Relaxed point defects in Ga3STe2 (Cm)

Each is one defect in a periodic cell, named by the atoms that it adds and removes. Nearby atoms may have rearranged, and its site needn't be the most stable one. Unless it was free, the lattice is the bulk crystal's, which may come from another functional.

One Ga vacancy (Ga23S8Te16, charge -1), loosely relaxed in r2SCAN+rVV10:
47
Lattice="-5.7603 5.8597 8.34 -5.7603 -5.8597 8.34 7.7629 5.8597 8.3262" pbc="T T T"
S -0.08 -0.018 2.316
Te 0.963 1.898 5.772
Te 4.378 3.918 5.787
S -2.436 -0.114 6.026
Te -2.334 3.915 6.039
Ga 2.045 3.971 7.049
Ga -4.49 -0.014 7.144
Ga -1.359 1.693 7.068
Ga -4.775 4.03 7.065
Ga -4.793 -4.079 7.268
Ga -1.346 -1.799 7.266
Ga -1.049 5.616 8.006
Ga -1.418 1.815 9.494
Ga 1.987 4.03 9.461
Ga -4.797 4.081 9.491
Ga 5.633 5.893 9.53
Ga -4.526 0.037 9.582
Ga -4.769 -4.009 9.695
Ga -1.45 -1.77 9.694
S 0.667 5.865 10.032
Te -2.284 4.199 10.27
S -2.473 0.107 10.699
Te -5.822 2.018 10.807
Te 0.914 1.984 10.782
Te 4.307 3.939 10.777
Te -5.86 -1.876 10.863
Te -1.426 1.958 14.135
Te 1.975 7.763 14.15
Te -4.826 3.884 14.198
Te 2.004 3.864 14.238
S -1.41 5.834 14.358
S -4.945 -0.053 14.656
Te -8.034 1.718 14.762
Ga -0.116 0.009 15.423
Ga -3.744 1.792 15.423
Ga -0.379 4.027 15.45
Ga -3.51 5.844 15.421
Ga -0.372 7.66 15.4
Ga -3.78 1.83 17.832
Ga -0.398 7.703 17.842
Ga -0.399 4.074 17.889
Ga -3.544 5.896 17.857
S -1.45 5.901 18.921
Te -4.782 3.933 19.145
Te -8.215 2.003 19.189
Te -1.45 1.962 19.15
S -3.784 5.888 22.705

One Ga vacancy (Ga23S8Te16, charge -3), loosely relaxed in r2SCAN+rVV10:
47
Lattice="-5.7603 5.8597 8.34 -5.7603 -5.8597 8.34 7.7629 5.8597 8.3262" pbc="T T T"
S -0.05 -0.002 2.292
Te 0.926 1.959 5.862
Te 4.356 3.896 5.869
S -2.448 -0.007 5.998
Te -2.383 3.98 6.016
Ga -4.74 -4.054 7.134
Ga -1.452 -1.829 7.114
Ga -4.496 0 7.112
Ga -1.44 1.806 7.115
Ga -4.744 4.042 7.133
Ga 1.969 4.109 7.091
Ga -1.47 -1.842 9.549
Ga -1.465 1.82 9.547
Ga 1.956 4.123 9.533
Ga 5.647 5.869 9.537
Ga -4.733 -4.051 9.57
Ga -4.5 0 9.555
Ga -4.739 4.038 9.562
Te -2.378 3.995 10.631
S -2.449 -0.009 10.656
Te 4.351 3.891 10.742
S 1.047 5.837 10.69
Te -5.831 -1.935 10.796
Te -5.818 1.939 10.814
Te 0.93 1.961 10.752
Te -1.423 1.961 14.199
Te -4.827 3.882 14.229
Te 1.952 3.909 14.198
Te 1.957 7.804 14.19
S -4.754 -0.017 14.317
Te -8.183 1.909 14.297
S -1.448 5.854 14.357
Ga -0.114 0.007 15.447
Ga -3.8 1.713 15.438
Ga -0.384 4.063 15.437
Ga -3.54 5.862 15.429
Ga -0.376 7.644 15.431
Ga -6.809 0.057 16.461
Ga -3.811 1.695 17.88
Ga -0.388 4.065 17.867
Ga -3.547 5.864 17.853
Ga -0.371 7.645 17.865
S -1.462 5.86 18.932
Te -8.185 1.923 19.081
Te -1.421 1.973 19.109
Te -4.825 3.891 19.066
S -3.8 5.859 22.716

One Ga vacancy (Ga23S8Te16, charge -2, atomic moments summing to 0.7 μB), loosely relaxed in r2SCAN+rVV10:
47
Lattice="-5.7603 5.8597 8.34 -5.7603 -5.8597 8.34 7.7629 5.8597 8.3262" pbc="T T T"
S -0.041 -0.004 2.269
Te 0.939 1.953 5.838
Te 4.337 3.905 5.81
S -2.445 -0.011 5.989
Te -2.37 3.985 6.061
Ga -4.765 -4.042 7.115
Ga -1.409 -1.805 7.106
Ga -4.498 0 7.103
Ga -1.416 1.786 7.102
Ga -4.765 4.031 7.109
Ga 2.008 4.052 7.118
Ga -4.752 -4.036 9.549
Ga -1.423 -1.81 9.54
Ga -4.5 0.007 9.547
Ga -1.425 1.794 9.536
Ga -4.755 4.029 9.541
Ga 2.016 4.065 9.54
Ga 5.641 5.86 9.535
S 0.861 5.856 10.356
Te -2.355 4.003 10.557
S -2.447 -0.007 10.653
Te -5.808 -1.931 10.811
Te -5.818 1.944 10.816
Te 0.939 1.957 10.79
Te 4.362 3.907 10.818
Te -1.425 1.953 14.16
Te -4.805 3.9 14.191
Te 1.947 3.918 14.175
Te 1.941 7.795 14.17
Te -8.133 1.863 14.402
S -1.438 5.855 14.375
S -4.924 -0.005 14.656
Ga -0.132 -0.004 15.429
Ga -0.386 4.045 15.439
Ga -3.537 5.868 15.433
Ga -0.393 7.669 15.431
Ga -3.753 1.791 15.462
Ga -6.948 -0.018 16.57
Ga -3.745 1.782 17.884
Ga -0.378 4.048 17.878
Ga -3.536 5.873 17.865
Ga -0.385 7.668 17.874
S -1.441 5.859 18.932
Te -8.137 1.879 18.95
Te -4.807 3.916 19.111
Te -1.402 1.96 19.163
S -3.809 5.856 22.708

One Te vacancy (Ga24S8Te15, charge +2), relaxed in r2SCAN+rVV10:
47
Lattice="-5.7603 5.8597 8.34 -5.7603 -5.8597 8.34 7.7629 5.8597 8.3262" pbc="T T T"
S -0.012 0.012 2.342
Te 0.998 1.971 5.812
Te -2.451 3.935 5.853
S -2.428 0.012 5.979
Ga -4.709 -4.023 7.142
Ga -1.381 -1.787 7.086
Ga -4.498 0.021 7.085
Ga -1.416 1.815 7.08
Ga -4.778 4.058 7.151
Ga 1.541 4.066 7.254
Ga -1.394 -1.802 9.513
Ga -4.504 0.022 9.524
Ga -1.391 1.797 9.52
Ga -4.735 -4.046 9.582
Ga -4.771 4.056 9.58
Ga -1.145 5.893 9.571
Ga 1.951 4.067 9.652
Ga 5.665 5.869 9.664
S -2.43 0.001 10.597
S 0.928 5.875 10.678
Te -5.813 -1.929 10.769
Te 0.936 1.938 10.819
Te -5.791 1.951 10.849
Te -2.416 3.907 10.787
Te 4.333 3.893 10.763
Te -1.461 1.835 14.15
Te 1.89 7.873 14.136
Te -8.187 1.971 14.159
Te -4.779 3.914 14.196
Te 1.964 3.906 14.186
S -4.835 0.014 14.342
S -1.415 5.816 14.34
Ga -0.385 3.973 15.436
Ga -6.942 0.04 15.47
Ga -3.79 1.799 15.486
Ga -3.497 5.868 15.471
Ga 0.098 0.353 15.607
Ga -0.161 7.26 15.599
Ga -3.786 1.802 17.917
Ga -0.405 4.015 17.885
Ga -3.507 5.864 17.895
Ga -0.374 7.605 17.999
S -1.442 5.809 18.997
Te -4.822 3.926 19.131
Te -1.447 1.944 19.184
Te -8.17 1.997 19.189
S -3.791 5.88 22.697

One Te vacancy (Ga24S8Te15, charge -2), loosely relaxed in r2SCAN+rVV10:
47
Lattice="-5.7603 5.8597 8.34 -5.7603 -5.8597 8.34 7.7629 5.8597 8.3262" pbc="T T T"
S -0.087 -0.053 2.251
Te 0.964 1.948 5.914
Te -2.391 3.913 5.858
Te 4.308 3.883 5.898
S -2.432 0.001 6.02
Ga -4.723 -4.151 6.994
Ga -4.79 4.03 7.049
Ga -1.405 -1.813 7.092
Ga -4.537 -0.072 7.139
Ga -1.411 1.778 7.126
Ga 1.99 4.053 7.176
Ga -5.106 -4.017 9.413
Ga -1.509 -1.79 9.522
Ga -4.836 4.046 9.483
Ga 5.58 5.912 9.547
Ga -1.2 5.953 9.539
Ga -4.976 -0.213 9.58
Ga -1.551 1.749 9.551
Ga 1.895 4.082 9.602
S -2.691 -0.057 10.551
S 0.895 5.936 10.628
Te -2.487 3.943 10.742
Te -5.862 1.982 10.807
Te 0.8 1.975 10.812
Te 4.25 4.012 10.806
Te 2.054 3.858 14.015
Te -8.114 1.94 14.097
Te 1.918 7.766 14.189
Te -1.365 2.017 14.328
Te -4.766 3.933 14.277
S -4.773 0.005 14.417
S -1.342 5.776 14.587
Ga -6.883 0.038 15.448
Ga -0.093 -0.022 15.452
Ga -3.725 1.81 15.517
Ga -3.469 5.865 15.589
Ga -0.375 7.673 15.564
Ga -0.088 4.024 15.662
Ga 1.052 3.749 17.854
Ga -3.678 1.898 17.954
Ga -3.464 5.915 18.017
Ga -0.503 7.676 18.001
Te -8.442 2.02 19.035
Te -1.218 2.16 19.062
Te -4.902 3.943 19.135
S -1.471 5.938 19.071
S -3.844 5.779 22.573

One Te vacancy (Ga24S8Te15, charge -4), relaxed in r2SCAN+rVV10:
47
Lattice="-5.7603 5.8597 8.34 -5.7603 -5.8597 8.34 7.7629 5.8597 8.3262" pbc="T T T"
S -0.06 -0.061 2.267
Te 0.944 1.976 5.823
Te -2.439 3.927 5.84
Te 4.344 3.904 5.869
S -2.44 -0.006 6.035
Ga -1.389 -1.8 7.09
Ga -1.418 1.79 7.08
Ga -4.821 4.052 7.113
Ga 2.003 4.057 7.105
Ga -4.771 -3.964 7.277
Ga -4.586 -0.086 7.295
Ga -1.407 -1.801 9.526
Ga -1.431 1.777 9.505
Ga -4.877 3.993 9.545
Ga 1.983 4.068 9.536
Ga -1.195 5.935 9.523
Ga 5.658 5.899 9.558
Ga -5.22 -3.502 9.759
Ga -4.788 -0.716 9.791
S -2.411 -0.002 10.558
S 0.922 5.881 10.569
Te 0.916 1.979 10.749
Te -2.464 3.919 10.713
Te 4.327 3.925 10.742
Te -5.791 1.805 10.762
Te -8.172 1.968 14.145
Te 1.962 3.91 14.061
Te -1.406 1.963 14.208
Te -4.791 3.919 14.178
Te 1.936 7.805 14.18
S -4.81 -0.008 14.365
S -1.381 5.824 14.428
Ga -6.913 0.043 15.431
Ga -3.735 1.806 15.431
Ga -3.47 5.869 15.434
Ga -0.11 0.021 15.464
Ga -0.374 7.646 15.475
Ga -0.217 4.016 15.713
Ga -3.703 1.808 17.867
Ga -3.46 5.888 17.864
Ga -0.384 7.619 17.917
Ga 0.396 4.078 18.259
S -1.457 5.87 18.944
Te -8.302 2 19.062
Te -1.395 1.999 19.098
Te -4.791 3.919 19.074
S -3.813 5.877 22.719

One Te vacancy (Ga24S8Te15, charge -1, atomic moments summing to 0.6 μB), loosely relaxed in r2SCAN+rVV10:
47
Lattice="-5.7603 5.8597 8.34 -5.7603 -5.8597 8.34 7.7629 5.8597 8.3262" pbc="T T T"
S -0.08 -0.011 2.279
Te 0.947 1.951 5.916
Te -2.397 3.922 5.88
Te 4.299 3.905 5.865
S -2.44 0.004 6.048
Ga -4.809 -4.037 7.055
Ga -1.39 -1.8 7.122
Ga -4.57 -0.072 7.057
Ga -1.414 1.795 7.145
Ga -4.762 4.054 7.111
Ga 1.985 4.058 7.168
Ga -5.123 -3.895 9.506
Ga -1.464 -1.795 9.547
Ga -4.878 -0.178 9.505
Ga -4.78 4.065 9.545
Ga -1.499 1.757 9.572
Ga 1.926 4.057 9.595
Ga 5.59 5.847 9.566
Ga -1.19 5.931 9.577
S -2.668 -0.056 10.55
S 0.922 5.911 10.638
Te -5.85 1.939 10.803
Te 0.886 1.916 10.799
Te -2.442 3.928 10.817
Te 4.274 3.936 10.829
Te 1.989 3.895 13.973
Te -8.176 1.949 14.203
Te -4.79 3.914 14.241
Te 1.939 7.816 14.193
Te -1.386 1.993 14.291
S -4.804 0.009 14.426
S -1.365 5.814 14.489
Ga -6.893 0.027 15.492
Ga -0.126 -0.024 15.474
Ga -3.743 1.811 15.503
Ga -0.178 4.055 15.55
Ga -3.477 5.851 15.53
Ga -0.391 7.691 15.501
Ga -3.692 1.869 17.939
Ga 0.713 3.828 17.854
Ga -0.455 7.662 17.932
Ga -3.392 5.831 17.957
S -1.304 5.791 18.916
Te -8.431 2.032 19.072
Te -1.233 2.089 19.08
Te -4.855 3.929 19.154
S -3.829 5.826 22.68

One Te vacancy (Ga24S8Te15, charge -3, atomic moments summing to 0.6 μB), loosely relaxed in r2SCAN+rVV10:
47
Lattice="-5.7603 5.8597 8.34 -5.7603 -5.8597 8.34 7.7629 5.8597 8.3262" pbc="T T T"
S -0.03 0.092 2.243
Te 0.922 1.964 5.852
Te -2.455 3.923 5.865
Te 4.331 3.916 5.869
S -2.463 -0.019 6.058
Ga -1.384 -1.807 7.117
Ga -1.438 1.792 7.103
Ga 1.993 4.051 7.122
Ga -4.841 -3.909 7.225
Ga -4.604 -0.112 7.212
Ga -4.806 4.067 7.174
Ga -1.443 1.764 9.529
Ga -1.357 -1.819 9.551
Ga -4.85 4.047 9.611
Ga 2.019 4.052 9.556
Ga -1.162 5.895 9.556
Ga 5.662 5.908 9.571
Ga -5.001 -3.367 9.675
Ga -4.69 -0.708 9.664
S -2.434 -0.041 10.564
S 0.957 5.872 10.588
Te -5.78 1.74 10.732
Te 0.937 1.938 10.737
Te -2.443 3.904 10.773
Te 4.376 3.907 10.772
Te 1.892 3.921 14.028
Te -1.441 1.94 14.175
Te -8.217 1.957 14.224
Te -4.814 3.91 14.161
Te 1.946 7.818 14.232
S -1.421 5.863 14.343
S -4.831 -0.021 14.376
Ga -3.758 1.801 15.423
Ga -3.478 5.852 15.42
Ga -6.916 0.015 15.466
Ga -0.148 0.028 15.481
Ga -0.409 7.645 15.457
Ga -0.353 4.048 15.627
Ga -3.703 1.805 17.861
Ga -3.432 5.841 17.854
Ga -0.377 7.611 17.896
Ga 0.259 4.074 18.141
S -1.419 5.847 18.947
Te -8.233 1.983 19.103
Te -1.398 1.993 19.115
Te -4.759 3.906 19.11
S -3.809 5.902 22.785

One S vacancy (Ga24S7Te16, charge -2), loosely relaxed in r2SCAN+rVV10:
47
Lattice="-5.7603 5.8597 8.34 -5.7603 -5.8597 8.34 7.7629 5.8597 8.3262" pbc="T T T"
S -0.081 -0.032 2.299
Te 0.854 2.073 5.898
Te -2.473 3.938 5.919
Te 4.349 3.851 5.916
S -2.378 0.026 6.076
Ga -4.486 0.012 7.104
Ga -4.867 3.982 7.101
Ga 2.029 4.119 7.09
Ga -4.712 -4.099 7.161
Ga -1.282 -1.743 7.167
Ga -1.421 1.856 7.179
Ga -4.51 -0.012 9.541
Ga -4.824 4.02 9.534
Ga 1.971 4.043 9.524
Ga 5.599 5.852 9.52
Ga -4.78 -4.084 9.589
Ga -1.369 -1.797 9.602
Ga -1.404 1.808 9.608
Ga -1.121 5.859 9.558
S 0.952 5.852 10.644
S -2.444 -0.001 10.673
Te 4.349 3.821 10.683
Te -5.784 -1.961 10.833
Te -5.891 1.918 10.751
Te 0.928 1.98 10.845
Te -2.472 3.935 10.812
Te 2.081 3.842 14.226
Te 1.846 7.725 14.222
Te -8.107 1.99 14.268
Te -1.372 2.11 14.268
Te -4.69 4.066 14.273
S -4.754 0.109 14.405
Ga -0.788 6.849 15.325
Ga -0.167 0.024 15.432
Ga -0.238 4.379 15.427
Ga -3.228 6.188 15.395
Ga -6.838 0.022 15.471
Ga -3.712 1.923 15.493
Ga -0.483 7.476 17.709
Ga -3.539 5.854 17.834
Ga -3.773 1.828 17.934
Ga -0.401 3.999 17.864
S -1.474 5.772 19.04
Te -8.19 1.942 19.174
Te -1.438 1.898 19.207
Te -4.815 3.919 19.214
S -3.814 5.862 22.733

One S vacancy (Ga24S7Te16, charge -4), loosely relaxed in r2SCAN+rVV10:
47
Lattice="-5.7603 5.8597 8.34 -5.7603 -5.8597 8.34 7.7629 5.8597 8.3262" pbc="T T T"
Ga 0.452 0.858 2.283
Te -2.395 3.908 5.741
Te 0.986 1.974 5.802
Te 4.32 3.88 5.752
S -2.47 -0.011 5.981
Ga -1.397 1.808 7.006
Ga -1.419 -1.806 7.086
Ga -4.561 -0.007 7.112
Ga -4.764 3.941 7.138
Ga 2.032 4.091 7.053
Ga -4.975 -4.435 7.881
Ga -1.369 1.849 9.444
Ga -1.375 -1.773 9.507
Ga -4.571 0.109 9.539
Ga 2.074 4.122 9.486
Ga -4.887 4.441 9.547
Ga -1.124 5.906 9.497
Ga 6.018 5.875 9.654
S -2.421 0.066 10.535
S 0.991 5.897 10.555
Te 0.982 2.01 10.696
Te -2.377 3.913 10.68
Te -5.772 -1.837 10.796
Te -5.781 2.115 10.779
Te 4.344 3.952 10.786
Te -4.83 3.941 14.149
Te 1.911 7.721 14.068
Te -1.427 1.98 14.162
S -4.78 0.035 14.308
Te -8.374 1.92 14.431
S -1.399 5.849 14.366
Te 2.01 3.715 14.459
Ga -6.876 -0.012 15.405
Ga -3.753 1.836 15.394
Ga -3.489 5.879 15.408
Ga -0.372 7.691 15.413
Ga -0.379 4.041 15.499
Ga -0.18 -0.053 15.551
Ga -3.756 1.871 17.832
Ga -3.441 5.923 17.835
Ga -0.32 4.069 17.932
Ga -0.34 7.747 17.871
S -1.395 5.932 18.924
Te -8.183 2.005 18.981
Te -1.471 1.985 19.072
Te -4.777 4.002 19.066
S -3.847 5.775 22.753

One S vacancy (Ga24S7Te16, charge -1, atomic moments summing to 0.6 μB), relaxed in r2SCAN+rVV10:
47
Lattice="-5.7603 5.8597 8.34 -5.7603 -5.8597 8.34 7.7629 5.8597 8.3262" pbc="T T T"
S -0.061 -0.019 2.305
Te 0.914 2.001 5.894
Te 4.34 3.805 5.92
Te -2.47 3.906 5.889
S -2.412 0.017 6.05
Ga -4.752 -4.088 7.138
Ga -1.315 -1.755 7.134
Ga -4.499 0.004 7.121
Ga -1.402 1.822 7.146
Ga -4.846 3.991 7.12
Ga 2.001 4.091 7.093
Ga 1.981 4.062 9.525
Ga -1.119 5.861 9.53
Ga 5.626 5.854 9.529
Ga -4.778 -4.078 9.568
Ga -1.375 -1.793 9.569
Ga -4.502 0.003 9.555
Ga -1.396 1.801 9.577
Ga -4.798 4.031 9.553
S 0.947 5.862 10.631
S -2.428 -0.001 10.663
Te 4.342 3.868 10.73
Te -5.788 -1.956 10.817
Te -5.854 1.938 10.797
Te 0.943 1.976 10.815
Te -2.439 3.931 10.8
Te -8.148 1.986 14.236
Te 1.995 3.88 14.232
Te 1.817 7.725 14.249
Te -1.383 2.073 14.269
Te -4.693 4.036 14.256
S -4.779 0.059 14.364
Ga -6.866 0.009 15.441
Ga -0.148 -0.013 15.442
Ga -3.21 6.074 15.439
Ga -0.712 7.058 15.404
Ga -3.742 1.868 15.456
Ga -0.347 4.357 15.467
Ga -0.447 7.539 17.821
Ga -3.78 1.816 17.893
Ga -0.409 4.064 17.919
Ga -3.475 5.87 17.892
Te -8.185 1.945 19.144
S -1.45 5.817 19.108
Te -1.442 1.926 19.16
Te -4.803 3.924 19.161
S -3.815 5.843 22.717

One S vacancy (Ga24S7Te16, charge -3, atomic moments summing to 0.6 μB), loosely relaxed in r2SCAN+rVV10:
47
Lattice="-5.7603 5.8597 8.34 -5.7603 -5.8597 8.34 7.7629 5.8597 8.3262" pbc="T T T"
S -0.091 -0.022 2.305
Te 0.887 2.043 5.911
Te 4.358 3.93 5.906
Te -2.431 3.963 5.919
S -2.374 0.022 6.098
Ga -4.501 0.023 7.114
Ga -4.816 4.012 7.121
Ga 2.049 4.107 7.092
Ga -4.733 -4.07 7.183
Ga -1.296 -1.756 7.186
Ga -1.395 1.862 7.172
Ga -4.513 -0.013 9.547
Ga -4.813 4.034 9.549
Ga 1.975 4.036 9.526
Ga 5.58 5.861 9.526
Ga -4.785 -4.063 9.615
Ga -1.359 -1.791 9.626
Ga -1.397 1.822 9.607
Ga -1.113 5.87 9.568
Te 4.363 3.781 10.634
S 0.959 5.848 10.649
S -2.44 0.014 10.674
Te -5.924 1.916 10.697
Te -2.462 3.944 10.826
Te -5.763 -1.948 10.882
Te 0.923 1.988 10.861
Te -1.376 2.127 14.248
Te 2.055 3.861 14.241
Te -8.129 1.986 14.289
Te -4.746 4.016 14.259
Te 1.892 7.783 14.269
S -4.742 0.112 14.426
Ga -0.807 6.835 15.094
Ga -0.191 0.066 15.436
Ga -0.316 4.389 15.439
Ga -3.193 6.068 15.368
Ga -6.817 0.034 15.482
Ga -3.695 1.926 15.506
Ga -0.519 7.415 17.547
Ga -3.567 5.824 17.819
Ga -0.389 3.953 17.875
Ga -3.76 1.837 17.958
S -1.476 5.76 18.998
Te -8.187 1.942 19.189
Te -1.45 1.873 19.268
Te -4.825 3.897 19.267
S -3.814 5.879 22.769

One interstitial Ga atom (Ga25S8Te16, charge +3), loosely relaxed in r2SCAN+rVV10:
49
Lattice="-5.7603 5.8597 8.34 -5.7603 -5.8597 8.34 7.7629 5.8597 8.3262" pbc="T T T"
S -0.022 -0.022 2.412
Te -2.432 3.946 5.794
Te 4.371 3.947 5.83
Te 0.976 1.963 5.893
S -2.411 -0.003 5.953
Ga -1.407 1.822 7.026
Ga -1.396 -1.8 7.094
Ga -4.385 0.158 7.128
Ga -4.702 3.999 7.117
Ga 2.026 4.1 7.068
Ga -4.668 -4.022 7.303
Ga -1.403 -1.816 9.531
Ga -1.617 1.797 9.453
Ga 2.128 4.231 9.493
Ga -4.533 -0.044 9.581
Ga -4.785 4.089 9.586
Ga -1.13 5.859 9.559
Ga -4.742 -4.069 9.72
Ga 5.646 5.837 9.733
Te 0.941 1.937 10.377
S -2.441 -0.013 10.637
S 0.952 5.856 10.652
Te -5.824 1.953 10.763
Te -2.424 3.901 10.813
Te -5.784 -1.938 10.892
Te 4.318 3.878 10.903
Ga 0.905 1.781 12.978
Te -4.835 3.908 14.124
Te -8.217 1.944 14.211
Te 1.934 7.823 14.183
S -4.856 0 14.338
Te 1.925 3.885 14.323
S -1.398 5.85 14.347
Te -1.395 1.95 14.4
S 1.878 0.133 14.472
Ga -3.492 5.815 15.385
Ga -6.92 -0.01 15.469
Ga -3.991 1.812 15.462
Ga -0.416 7.677 15.458
Ga -0.412 4.145 15.589
Ga -0.186 -0.094 15.66
Ga -3.402 5.667 17.806
Ga -3.754 1.796 17.928
Ga -0.431 7.665 17.895
Ga -0.364 4.062 18.011
S -1.444 5.87 19.028
Te -4.815 3.903 19.139
Te -8.138 1.956 19.209
Te -1.453 1.96 19.204

One interstitial Ga atom (Ga25S8Te16, charge -1), loosely relaxed in r2SCAN+rVV10:
49
Lattice="-5.7603 5.8597 8.34 -5.7603 -5.8597 8.34 7.7629 5.8597 8.3262" pbc="T T T"
S -0.068 0.095 2.415
Te -2.41 4.036 5.75
Te 1.117 1.993 5.773
S -2.432 -0.002 5.95
Te 4.412 3.962 5.912
Ga -1.337 1.895 6.886
Ga -1.33 -1.743 7.086
Ga -4.469 0.064 7.124
Ga 2.05 4.087 7.12
Ga -4.727 -4.028 7.167
Ga -4.667 4.026 7.227
Ga -0.273 0.652 8.793
Ga -2.861 2.096 8.874
Ga -1.355 -1.824 9.509
Ga -4.544 -0.02 9.547
Ga 2.027 4.045 9.549
Ga -1.106 5.878 9.53
Ga -4.728 -4.041 9.613
Ga 5.666 5.915 9.597
Ga -4.742 4.172 9.677
S -2.364 0.092 10.451
S 0.982 5.865 10.614
Te 1.025 1.971 10.823
Te -2.353 3.966 10.826
Te 4.37 3.952 10.811
Te -5.749 -1.967 10.914
Te -5.767 1.981 10.858
Te -8.18 1.989 14.196
Te -1.365 1.98 14.241
Te -4.743 3.927 14.211
Te 1.98 3.905 14.206
Te 1.97 7.854 14.229
S -4.75 0.035 14.377
S -1.39 5.874 14.464
Ga -6.851 0.059 15.435
Ga -0.059 0.049 15.513
Ga -3.716 1.826 15.467
Ga -0.316 4.077 15.502
Ga -0.353 7.682 15.501
Ga -3.536 5.887 15.561
Ga -3.742 1.812 17.897
Ga -0.293 4.055 17.934
Ga -0.329 7.696 17.933
Ga -3.35 5.877 18.004
S -1.265 5.864 19.05
Te -8.136 1.959 19.178
Te -1.424 1.991 19.176
Te -4.768 3.899 19.159
S -3.751 5.872 22.787

One interstitial Ga atom (Ga25S8Te16, charge -3), loosely relaxed in r2SCAN+rVV10:
49
Lattice="-5.7603 5.8597 8.34 -5.7603 -5.8597 8.34 7.7629 5.8597 8.3262" pbc="T T T"
S -0.114 0.056 2.424
S -2.524 0.116 5.823
Te 1.035 2.008 5.803
Te -2.423 4.037 5.798
Te 4.336 3.941 5.942
Ga -1.357 1.857 7.026
Ga -4.793 -4.048 7.147
Ga -1.491 -1.602 7.058
Ga -4.483 0.101 7.113
Ga -4.654 4.004 7.249
Ga 1.969 4.084 7.152
Ga -0.557 0.17 8.927
Ga -2.889 2.062 8.971
Ga -4.493 -0.12 9.53
Ga -4.75 -4.096 9.597
Ga 1.93 3.999 9.573
Ga -1.237 5.8 9.613
Ga 5.62 5.877 9.612
Ga -4.777 4.125 9.688
S -2.425 0.185 10.483
S 0.923 5.848 10.614
Te -5.826 1.908 10.807
Te 0.92 1.92 10.783
Te 4.302 3.901 10.801
Te -5.81 -2.01 10.873
Te -2.44 3.9 10.928
Te -8.293 1.969 14.134
Te -4.806 3.937 14.125
Te 1.907 3.913 14.224
Te -1.441 1.939 14.268
Te 1.886 7.866 14.251
S -4.843 0.05 14.463
S -1.482 5.845 14.467
Ga -0.115 0.029 15.529
Ga -6.943 0.161 15.529
Ga -3.884 1.898 15.528
Ga -0.41 4.046 15.497
Ga -0.445 7.642 15.504
Ga -3.69 5.869 15.567
Ga -6.439 2.708 17.126
Ga -3.767 1.831 17.942
Ga -0.371 4.007 17.932
Ga -0.394 7.646 17.927
Ga -3.422 5.875 17.986
S -1.325 5.826 19.042
Te -1.436 1.936 19.226
Te -8.194 1.978 19.156
Te -4.82 3.929 19.164
S -3.813 5.832 22.804

One interstitial Ga atom (Ga25S8Te16, charge +2, atomic moments summing to 0.7 μB), relaxed in r2SCAN+rVV10:
49
Lattice="-5.7603 5.8597 8.34 -5.7603 -5.8597 8.34 7.7629 5.8597 8.3262" pbc="T T T"
S -0.029 -0.024 2.405
Te -2.448 3.947 5.807
Te 4.378 3.933 5.827
Te 0.969 1.973 5.906
S -2.444 -0.002 5.982
Ga -1.435 1.828 7.024
Ga 2.034 4.124 7.049
Ga -1.395 -1.781 7.11
Ga -4.436 0.125 7.166
Ga -4.706 3.983 7.182
Ga -4.69 -4.043 7.287
Ga -1.615 1.814 9.446
Ga -1.393 -1.801 9.545
Ga 2.127 4.257 9.464
Ga -4.528 -0.017 9.605
Ga -4.767 4.048 9.63
Ga -1.133 5.845 9.566
Ga -4.745 -4.076 9.702
Ga 5.646 5.836 9.695
Te 0.955 1.966 10.257
S -2.428 0.003 10.651
S 0.946 5.856 10.668
Te -5.838 1.943 10.829
Te -5.795 -1.947 10.876
Te -2.411 3.894 10.859
Te 4.311 3.884 10.881
Ga 0.92 1.731 12.929
Te -4.842 3.909 14.14
Te -8.211 1.952 14.239
Te 1.944 7.823 14.206
S -4.851 0.03 14.348
Te 1.958 3.902 14.325
S -1.378 5.848 14.327
Te -1.464 1.943 14.379
Ga -3.473 5.817 15.36
Ga -6.913 -0.016 15.473
Ga -3.957 1.831 15.505
Ga -0.405 4.11 15.547
Ga -0.406 7.669 15.457
Ga -0.177 -0.073 15.62
Ga -3.401 5.685 17.772
Ga -0.416 7.668 17.894
Ga -3.794 1.818 17.951
Ga -0.372 4.058 17.973
S -1.446 5.869 19.008
Te -8.138 1.957 19.201
Te -1.453 1.958 19.182
Te -4.809 3.948 19.163
S -3.83 5.903 22.85

One interstitial Ga atom (Ga25S8Te16, charge -2, atomic moments summing to 0.6 μB), loosely relaxed in r2SCAN+rVV10:
49
Lattice="-5.7603 5.8597 8.34 -5.7603 -5.8597 8.34 7.7629 5.8597 8.3262" pbc="T T T"
S -0.116 0.052 2.425
Te 1.018 1.977 5.819
S -2.513 0.07 5.863
Te -2.409 4.015 5.851
Te 4.335 3.951 5.917
Ga -1.372 -1.609 7.035
Ga -4.505 0.064 7.114
Ga -1.367 1.808 7.061
Ga 1.971 4.077 7.134
Ga -4.784 -4.042 7.157
Ga -4.678 4.022 7.251
Ga -0.704 0.166 9.017
Ga -2.923 2.075 9.012
Ga -4.558 -0.096 9.538
Ga -4.771 -4.08 9.608
Ga 1.912 3.99 9.555
Ga -1.22 5.854 9.623
Ga 5.618 5.865 9.609
Ga -4.791 4.122 9.693
S -2.51 0.199 10.559
S 0.923 5.836 10.632
Te 0.892 1.878 10.738
Te -5.865 1.925 10.816
Te 4.278 3.892 10.794
Te -5.831 -1.997 10.885
Te -2.426 3.939 10.919
Te -4.761 3.928 14.108
Te -8.263 1.993 14.157
Te 1.917 3.9 14.206
Te 1.917 7.866 14.25
Te -1.423 1.937 14.262
S -4.833 0.052 14.446
S -1.412 5.855 14.407
Ga -0.098 0.02 15.523
Ga -6.923 0.154 15.524
Ga -3.834 1.874 15.516
Ga -0.387 4.045 15.489
Ga -3.541 5.861 15.471
Ga -0.42 7.67 15.482
Ga -6.47 2.771 17.221
Ga -3.763 1.797 17.945
Ga -0.378 4.018 17.924
Ga -3.445 5.856 17.91
Ga -0.418 7.655 17.907
S -1.376 5.832 19.005
Te -1.43 1.938 19.214
Te -8.22 2.005 19.191
Te -4.798 3.929 19.152
S -3.793 5.846 22.789
